Relaxed structures: Fm-3m ZrB12(100) on R-3m Sb2Te3(0001)

3 cells of ZrB12(100) on 5 of Sb2Te3(0001), with [001] along [10-10]; the film is strained by +0.4% and −3.4% in the plane and +0.8% along its normal. The learned potential PET-MAD placed the film on the substrate, for up to three pairs of terminations. DFT then relaxed up to 6 Å on each side of the interface, with the rest of the substrate held and the rest of the film rigid, and the same atoms of each slab alone.

The interface (108 B, 30 Sb, 45 Te and 9 Zr atoms), relaxed in r2SCAN+rVV10:
192
Lattice="0 7.4168 0 -10.7052 -3.7084 0 0 0 53.76" pbc="T T F"
Te -8.559 0 6.561
Te -4.277 0 6.561
Te -10.701 3.709 6.561
Te -6.418 3.709 6.561
Te -2.136 3.709 6.561
Sb -8.56 -2.469 8.252
Sb -10.701 1.239 8.252
Sb -6.419 1.239 8.252
Sb -2.137 1.239 8.252
Sb -4.278 4.948 8.252
Te -10.703 -1.234 10.224
Te -6.421 -1.234 10.224
Te -8.562 2.474 10.224
Te -4.28 2.474 10.224
Te -2.139 6.183 10.224
Sb -8.564 0 12.192
Sb -4.282 0 12.192
Sb 0 0 12.192
Sb -6.423 3.708 12.192
Sb -2.141 3.708 12.192
Te -8.564 -2.472 13.893
Te -6.423 1.236 13.893
Te -2.141 1.236 13.893
Te -4.282 4.944 13.893
Te 0 4.944 13.893
Te -6.423 -1.236 16.922
Te -8.564 2.472 16.922
Te -4.282 2.472 16.922
Te 0 2.472 16.922
Te -2.141 6.181 16.922
Sb -8.564 0 18.623
Sb -4.282 0 18.623
Sb 0 0 18.623
Sb -6.423 3.708 18.623
Sb -2.141 3.708 18.623
Te -8.564 -2.472 20.597
Te -6.423 1.236 20.597
Te -2.141 1.236 20.597
Te -4.282 4.944 20.597
Te 0 4.944 20.597
Sb -6.423 -1.236 22.571
Sb -8.564 2.472 22.571
Sb -4.282 2.472 22.571
Sb 0 2.472 22.571
Sb -2.141 6.181 22.571
Te -8.564 0 24.272
Te -4.282 0 24.272
Te 0 0 24.272
Te -6.423 3.708 24.272
Te -2.141 3.708 24.272
Te -8.564 -2.472 27.301
Te -6.423 1.236 27.301
Te -2.141 1.236 27.301
Te -4.282 4.944 27.301
Te 0 4.944 27.301
Sb -6.423 -1.236 29.002
Sb -8.564 2.472 29.002
Sb -4.282 2.472 29.002
Sb 0 2.472 29.002
Sb -2.141 6.181 29.002
Te -4.293 -0.084 30.779
Te -10.618 3.676 30.966
Te -6.42 3.713 30.993
Te -8.595 0.03 31.084
Te -2.222 3.755 31.111
Sb -8.461 -2.718 32.747
Sb -2.383 1.377 32.709
Sb -10.583 1.127 32.944
Sb -5.261 1.087 33.253
Te -8.434 2.484 34.647
Sb -4.526 -1.255 34.677
Te -0.501 2.57 34.654
Te -1.735 6.501 35.53
Te -7.619 -0.939 35.683
Te -4.543 2.906 35.734
B -2.189 0.431 37.383
B -2.164 5.193 37.389
B -6.852 -2.2 37.477
B -9.215 -1.834 37.462
B -9.244 0.04 37.494
B -6.813 0.372 37.46
B -5.584 1.551 37.495
B -3.405 1.607 37.489
B -5.657 4.019 37.505
B -3.322 3.987 37.522
B -10.215 -3.139 37.661
B -10.25 1.337 37.663
Zr -8.057 2.789 37.747
Zr -4.453 -0.916 37.803
Zr -0.906 2.811 37.792
B -10.328 2.809 38.527
B -0.926 0.428 38.583
B -0.926 5.205 38.618
B -2.149 6.517 38.628
B -8.02 -2.216 38.722
B -6.761 -0.904 38.697
B -8.006 0.406 38.698
B -5.731 2.791 38.734
B -4.494 1.53 38.8
B -3.273 2.798 38.759
B -4.496 4.082 38.769
B -9.155 -0.906 38.893
B -8.056 1.544 39.934
B -0.921 1.518 39.912
B -9.289 2.799 39.915
B -8.053 4.053 39.945
B -0.916 4.089 39.925
B -10.399 -0.907 40.008
B -5.696 -0.911 39.986
B -3.232 -0.908 39.961
B -4.469 0.347 39.978
B -6.833 2.798 39.985
B -2.125 2.8 39.971
B -4.475 5.248 39.968
B -10.452 -2.196 41.223
B -5.693 0.339 41.236
B -3.258 0.338 41.235
B -10.441 0.375 41.228
B -6.861 1.542 41.226
B -2.101 1.535 41.223
B -9.271 1.562 41.208
B -9.273 4.027 41.21
B -6.852 4.054 41.229
B -2.104 4.056 41.226
B -5.694 5.252 41.235
B -3.268 5.259 41.231
Zr -8.032 -0.906 41.285
Zr -4.495 2.8 41.285
Zr -0.938 6.502 41.318
B -10.412 -0.911 42.495
B -5.698 -0.912 42.497
B -3.275 -0.911 42.495
B -4.486 0.352 42.512
B -8.056 1.533 42.51
B -0.919 1.533 42.51
B -9.267 2.797 42.497
B -6.843 2.797 42.495
B -2.13 2.797 42.497
B -8.055 4.061 42.512
B -0.918 4.061 42.512
B -4.487 5.241 42.51
B -8.056 -2.198 43.72
B -9.239 -0.912 43.712
B -6.87 -0.912 43.714
B -8.055 0.374 43.72
B -0.918 0.374 43.72
B -4.487 1.51 43.72
B -10.438 2.796 43.714
B -5.671 2.797 43.712
B -3.301 2.796 43.714
B -4.486 4.083 43.72
B -0.919 5.219 43.72
B -2.102 6.505 43.712
Zr -4.486 -0.912 44.757
Zr -8.054 2.796 44.757
Zr -0.917 2.796 44.757
B -10.444 -3.354 45
B -9.236 -2.175 44.999
B -6.875 -2.177 44.998
B -9.235 0.353 45.001
B -6.875 0.355 45
B -2.098 0.353 45.001
B -10.444 1.531 44.998
B -5.668 1.533 44.999
B -3.307 1.531 44.998
B -5.667 4.061 45.001
B -3.307 4.063 45
B -2.099 5.242 44.999
B -9.474 -0.91 46.208
B -6.638 -0.91 46.201
B -10.207 2.798 46.201
B -5.906 2.798 46.208
B -3.07 2.798 46.201
B -2.338 6.507 46.208
B -8.056 -1.846 46.414
B -8.054 0.027 46.416
B -0.917 0.027 46.416
B -4.487 1.862 46.414
B -4.486 3.736 46.416
B -0.919 5.571 46.414
B -5.304 -0.915 47.214
B -3.674 -0.912 47.218
B -8.873 2.794 47.214
B -7.243 2.796 47.218
B -1.736 2.794 47.214
B -0.106 2.796 47.218
B -4.489 0.502 47.271
B -8.057 1.384 47.284
B -0.92 1.384 47.284
B -8.057 4.211 47.271
B -0.92 4.211 47.271
B -4.488 5.092 47.284

The strained slab of Fm-3m ZrB12(100) alone (108 B and 9 Zr atoms), relaxed in r2SCAN+rVV10:
117
Lattice="0 7.4168 0 -10.7052 -3.7084 0 0 0 23.04" pbc="T T F"
B -9.205 -1.773 6.576
B -9.192 -0.026 6.581
B -5.419 1.773 6.674
B -3.457 1.796 6.667
B -5.41 3.825 6.67
B -3.451 3.806 6.661
B -10.14 -3.121 6.809
B -10.146 1.309 6.827
B -6.58 0.557 6.888
B -2.3 0.597 6.88
B -6.574 5.038 6.896
B -2.306 5.016 6.871
Zr -4.407 -0.902 7.039
Zr -7.946 2.796 6.992
Zr -0.85 2.805 7.036
B -10.284 2.805 7.673
B -2.116 6.513 7.742
B -7.975 -2.249 7.814
B -6.691 -0.908 7.814
B -7.964 0.428 7.83
B -0.858 0.438 7.768
B -0.866 5.171 7.767
B -9.052 -0.906 8.08
B -4.431 1.511 8.061
B -5.626 2.801 8.069
B -3.224 2.803 8.072
B -4.42 4.097 8.056
B -8.029 1.542 9.126
B -0.829 1.519 9.132
B -9.272 2.802 9.107
B -8.028 4.063 9.118
B -0.827 4.09 9.131
B -10.296 -0.903 9.219
B -5.674 -0.906 9.188
B -3.145 -0.904 9.165
B -4.414 0.318 9.202
B -6.802 2.805 9.209
B -2.044 2.803 9.211
B -4.415 5.289 9.201
B -10.376 -2.183 10.443
B -5.66 0.332 10.438
B -3.178 0.326 10.437
B -10.375 0.377 10.447
B -6.829 1.532 10.427
B -2.029 1.527 10.435
B -9.225 1.578 10.417
Zr -4.431 2.794 10.414
B -9.216 4.03 10.413
B -6.831 4.082 10.426
B -2.025 4.079 10.433
B -5.664 5.274 10.436
B -3.182 5.283 10.436
Zr -7.997 -0.893 10.582
Zr -0.863 6.513 10.609
B -10.355 -0.904 11.703
B -5.642 -0.904 11.705
B -3.219 -0.904 11.703
B -4.43 0.36 11.72
B -7.999 1.54 11.718
B -0.863 1.54 11.718
B -9.211 2.804 11.705
B -6.787 2.805 11.703
B -2.074 2.804 11.705
B -7.998 4.068 11.72
B -0.862 4.068 11.72
B -4.431 5.248 11.718
B -8 -2.19 12.928
B -9.183 -0.904 12.92
B -6.813 -0.905 12.922
B -7.999 0.382 12.928
B -0.862 0.382 12.928
B -4.431 1.518 12.928
B -10.382 2.803 12.922
B -5.615 2.804 12.92
B -3.245 2.803 12.922
B -4.43 4.09 12.928
B -0.863 5.226 12.928
B -2.046 6.513 12.92
Zr -4.429 -0.905 13.965
Zr -7.998 2.804 13.965
Zr -0.861 2.804 13.965
B -10.388 -3.346 14.208
B -9.18 -2.167 14.207
B -6.819 -2.17 14.206
B -9.179 0.361 14.209
B -6.819 0.362 14.208
B -2.042 0.361 14.209
B -10.387 1.539 14.206
B -5.612 1.541 14.207
B -3.251 1.539 14.206
B -5.61 4.069 14.209
B -3.251 4.07 14.208
B -2.043 5.249 14.207
B -9.418 -0.903 15.416
B -6.582 -0.903 15.409
B -10.151 2.806 15.409
B -5.85 2.806 15.416
B -3.014 2.806 15.409
B -2.281 6.514 15.416
B -7.999 -1.839 15.622
B -7.998 0.035 15.624
B -0.861 0.035 15.624
B -4.431 1.87 15.622
B -4.43 3.743 15.624
B -0.863 5.578 15.622
B -5.248 -0.907 16.423
B -3.618 -0.905 16.426
B -8.816 2.801 16.423
B -7.187 2.804 16.426
B -1.68 2.801 16.423
B -0.05 2.804 16.426
B -4.433 0.51 16.479
B -8.001 1.391 16.492
B -0.864 1.391 16.492
B -8.001 4.218 16.479
B -0.864 4.218 16.479
B -4.432 5.1 16.492

The interface (108 B, 30 Sb, 45 Te and 9 Zr atoms), relaxed in r2SCAN+rVV10:
192
Lattice="0 7.4168 0 -10.7052 -3.7084 0 0 0 53.76" pbc="T T F"
Te -8.559 0 6.767
Te -4.277 0 6.767
Te -10.701 3.709 6.767
Te -6.418 3.709 6.767
Te -2.136 3.709 6.767
Sb -8.56 -2.469 8.458
Sb -10.701 1.239 8.458
Sb -6.419 1.239 8.458
Sb -2.137 1.239 8.458
Sb -4.278 4.948 8.458
Te -10.703 -1.234 10.43
Te -6.421 -1.234 10.43
Te -8.562 2.474 10.43
Te -4.28 2.474 10.43
Te -2.139 6.183 10.43
Sb -8.564 0 12.398
Sb -4.282 0 12.398
Sb 0 0 12.398
Sb -6.423 3.708 12.398
Sb -2.141 3.708 12.398
Te -8.564 -2.472 14.099
Te -6.423 1.236 14.099
Te -2.141 1.236 14.099
Te -4.282 4.944 14.099
Te 0 4.944 14.099
Te -6.423 -1.236 17.128
Te -8.564 2.472 17.128
Te -4.282 2.472 17.128
Te 0 2.472 17.128
Te -2.141 6.181 17.128
Sb -8.564 0 18.829
Sb -4.282 0 18.829
Sb 0 0 18.829
Sb -6.423 3.708 18.829
Sb -2.141 3.708 18.829
Te -8.564 -2.472 20.803
Te -6.423 1.236 20.803
Te -2.141 1.236 20.803
Te -4.282 4.944 20.803
Te 0 4.944 20.803
Sb -6.423 -1.236 22.776
Sb -8.564 2.472 22.776
Sb -4.282 2.472 22.776
Sb 0 2.472 22.776
Sb -2.141 6.181 22.776
Te -8.564 0 24.478
Te -4.282 0 24.478
Te 0 0 24.478
Te -6.423 3.708 24.478
Te -2.141 3.708 24.478
Te -8.564 -2.472 27.506
Te -6.423 1.236 27.506
Te -2.141 1.236 27.506
Te -4.282 4.944 27.506
Te 0 4.944 27.506
Sb -6.423 -1.236 29.208
Sb -8.564 2.472 29.208
Sb -4.282 2.472 29.208
Sb 0 2.472 29.208
Sb -2.141 6.181 29.208
Te -6.42 3.739 31.098
Te -10.684 3.684 31.188
Te -2.16 3.694 31.188
Te -8.536 -0.013 31.27
Te -4.307 -0.011 31.25
Sb -6.428 1.361 33.13
Sb -8.544 -2.619 33.173
Sb -10.531 1.149 33.242
Sb -2.334 1.15 33.227
Sb -4.311 4.792 33.163
Te -6.421 -1.158 34.734
Te -2.219 6.099 34.841
Te -10.646 -1.325 34.851
Te -8.549 2.374 35.171
Te -4.28 2.364 35.173
B -2.836 -0.78 36.946
B -6.427 -1.555 36.99
B -10.023 -0.778 36.956
B -10.024 2.103 37.143
B -2.836 2.104 37.142
B -6.431 2.981 37.149
B -9.162 0.635 37.2
B -3.697 0.631 37.191
B -7.25 4.404 37.221
B -5.608 4.402 37.222
B -0.116 4.395 37.241
B -2.038 0.686 37.252
B -10.005 -2.045 38.036
B -6.427 -0.277 38.046
B -6.428 1.62 38.047
B -2.852 5.369 38.03
B -10.013 3.458 38.066
B -2.843 3.459 38.064
B -8.598 4.41 38.238
B -4.261 4.412 38.24
B -7.84 0.682 38.262
B -5.016 0.681 38.259
B -0.715 0.713 38.274
B -1.437 4.421 38.271
B -8.816 -1.752 39.456
B -7.627 -0.571 39.461
B -5.231 -0.569 39.464
B -7.609 1.957 39.473
B -5.244 1.955 39.468
B -0.459 1.977 39.476
B -8.797 3.154 39.469
B -4.059 3.151 39.465
B -1.653 3.16 39.48
B -4.034 5.668 39.459
B -1.691 5.684 39.471
B -0.5 6.865 39.477
Zr -10.006 0.728 39.747
Zr -2.847 0.728 39.75
Zr -6.427 4.388 39.759
B -9.989 -1.717 40.745
B -6.428 -0.601 40.725
B -6.425 1.986 40.745
B -9.999 3.117 40.73
B -2.859 3.116 40.729
B -2.863 5.7 40.745
B -8.814 -3.004 40.766
B -7.611 0.694 40.762
B -5.245 0.697 40.763
B -0.478 0.707 40.759
B -4.041 4.41 40.765
B -1.675 4.418 40.764
B -6.426 -1.741 41.955
B -9.997 -0.567 41.958
B -2.86 -0.567 41.958
B -8.788 0.702 41.97
B -4.066 0.7 41.968
B -1.652 0.702 41.97
B -9.994 1.968 41.955
B -2.858 1.968 41.955
B -6.428 3.142 41.958
B -7.635 4.408 41.968
B -5.22 4.41 41.97
B -0.498 4.408 41.968
Zr -9.994 -2.998 43.244
B -7.613 -1.758 43.238
B -5.241 -1.757 43.238
B -8.751 -0.537 43.213
B -4.104 -0.538 43.215
B -1.614 -0.537 43.213
Zr -6.425 0.71 43.244
B -8.81 1.952 43.238
B -4.045 1.95 43.238
B -1.673 1.952 43.238
B -7.672 3.171 43.215
B -5.182 3.171 43.213
B -0.535 3.171 43.215
Zr -2.857 4.419 43.244
B -0.476 5.659 43.238
B -9.995 -0.578 44.428
B -2.859 -0.578 44.428
B -6.427 3.13 44.428
B -6.427 -1.777 44.539
B -8.759 0.681 44.49
B -4.095 0.681 44.492
B -1.622 0.681 44.49
B -9.995 1.931 44.539
B -2.858 1.931 44.539
B -7.664 4.39 44.492
B -5.19 4.39 44.49
B -0.527 4.39 44.492
B -9.995 -1.781 45.592
B -6.427 1.927 45.592
B -2.858 5.636 45.592
B -7.646 0.665 45.791
B -5.206 0.667 45.793
B -0.51 0.665 45.791
B -8.774 4.375 45.793
B -4.078 4.373 45.791
B -1.637 4.376 45.793
B -6.427 -0.705 45.871
B -9.995 3.004 45.871
B -2.859 3.004 45.871
Zr -9.993 0.659 46.632
Zr -2.856 0.659 46.632
Zr -6.424 4.367 46.632
B -7.832 -0.669 46.857
B -5.023 -0.67 46.855
B -8.591 3.039 46.855
B -4.263 3.039 46.857
B -1.454 3.039 46.855
B -0.695 6.747 46.857
B -9.098 -1.75 47.066
B -7.328 1.958 47.065
B -5.529 1.958 47.066
B -0.191 1.958 47.065
B -3.759 5.667 47.065
B -1.961 5.667 47.066

The strained slab of Fm-3m ZrB12(100) alone (108 B and 9 Zr atoms), relaxed in r2SCAN+rVV10:
117
Lattice="0 7.4168 0 -10.7052 -3.7084 0 0 0 23.04" pbc="T T F"
B -6.454 -1.607 6.636
B -10.019 -0.685 6.619
B -2.883 -0.685 6.619
B -9.198 0.708 6.606
B -3.703 0.707 6.599
B -2.062 0.708 6.606
B -10.022 2.101 6.636
B -2.886 2.101 6.636
B -6.451 3.023 6.619
B -7.272 4.415 6.599
B -5.63 4.416 6.606
B -0.135 4.415 6.599
B -10.018 -2.058 7.456
B -6.45 -0.232 7.468
B -6.45 1.65 7.456
B -10.019 3.476 7.468
B -2.882 3.476 7.468
B -2.881 5.359 7.456
B -7.864 0.714 7.643
B -5.036 0.711 7.639
B -0.727 0.714 7.642
B -8.605 4.419 7.639
B -4.296 4.423 7.643
B -1.468 4.419 7.639
B -8.83 -1.739 8.86
B -7.656 -0.539 8.861
B -5.248 -0.538 8.864
B -7.631 1.973 8.864
B -5.262 1.97 8.86
B -0.494 1.973 8.864
B -8.816 3.17 8.864
B -4.087 3.169 8.861
B -1.679 3.17 8.864
B -4.063 5.681 8.864
B -1.694 5.678 8.86
B -0.519 6.878 8.861
Zr -10.019 0.723 9.17
Zr -2.882 0.723 9.17
Zr -6.451 4.431 9.17
B -10.016 -1.702 10.136
B -6.45 -0.586 10.121
B -6.448 2.007 10.136
B -10.019 3.123 10.121
B -2.882 3.123 10.121
B -2.879 5.715 10.136
B -8.842 -2.992 10.171
B -7.626 0.712 10.168
B -5.273 0.717 10.17
B -0.49 0.712 10.168
B -4.058 4.42 10.168
B -1.705 4.425 10.17
B -6.448 -1.729 11.35
B -10.019 -0.555 11.352
B -2.882 -0.555 11.352
B -8.81 0.714 11.365
B -4.088 0.712 11.363
B -1.674 0.714 11.365
B -10.016 1.98 11.35
B -2.88 1.98 11.35
B -6.45 3.154 11.352
B -7.657 4.42 11.363
B -5.242 4.422 11.365
B -0.52 4.42 11.363
Zr -10.016 -2.986 12.639
B -7.635 -1.746 12.633
B -5.263 -1.744 12.633
B -8.773 -0.525 12.608
B -4.126 -0.526 12.61
B -1.636 -0.525 12.608
Zr -6.447 0.722 12.639
B -8.832 1.964 12.633
B -4.067 1.962 12.633
B -1.695 1.964 12.633
B -7.694 3.183 12.61
B -5.204 3.183 12.608
B -0.557 3.183 12.61
Zr -2.879 4.431 12.639
B -0.498 5.671 12.633
B -10.017 -0.566 13.823
B -2.881 -0.566 13.823
B -6.449 3.142 13.823
B -6.449 -1.765 13.934
B -8.781 0.693 13.885
B -4.117 0.693 13.887
B -1.644 0.693 13.885
B -10.017 1.943 13.934
B -2.88 1.943 13.934
B -7.686 4.402 13.887
B -5.212 4.402 13.885
B -0.549 4.402 13.887
B -10.017 -1.769 14.987
B -6.449 1.94 14.987
B -2.88 5.648 14.987
B -8.796 -3.029 15.188
B -7.668 0.677 15.186
B -5.228 0.679 15.188
B -0.532 0.677 15.186
B -4.1 4.386 15.186
B -1.659 4.388 15.188
B -6.449 -0.693 15.266
B -10.017 3.016 15.266
B -2.881 3.016 15.266
Zr -10.015 0.671 16.027
Zr -2.878 0.671 16.027
Zr -6.446 4.379 16.027
B -5.045 -0.658 16.25
B -8.613 3.051 16.25
B -1.476 3.051 16.25
B -7.854 -0.657 16.252
B -4.285 3.051 16.252
B -0.717 6.76 16.252
B -9.12 -1.738 16.461
B -7.35 1.97 16.46
B -5.551 1.97 16.461
B -0.213 1.97 16.46
B -3.781 5.679 16.46
B -1.983 5.679 16.461
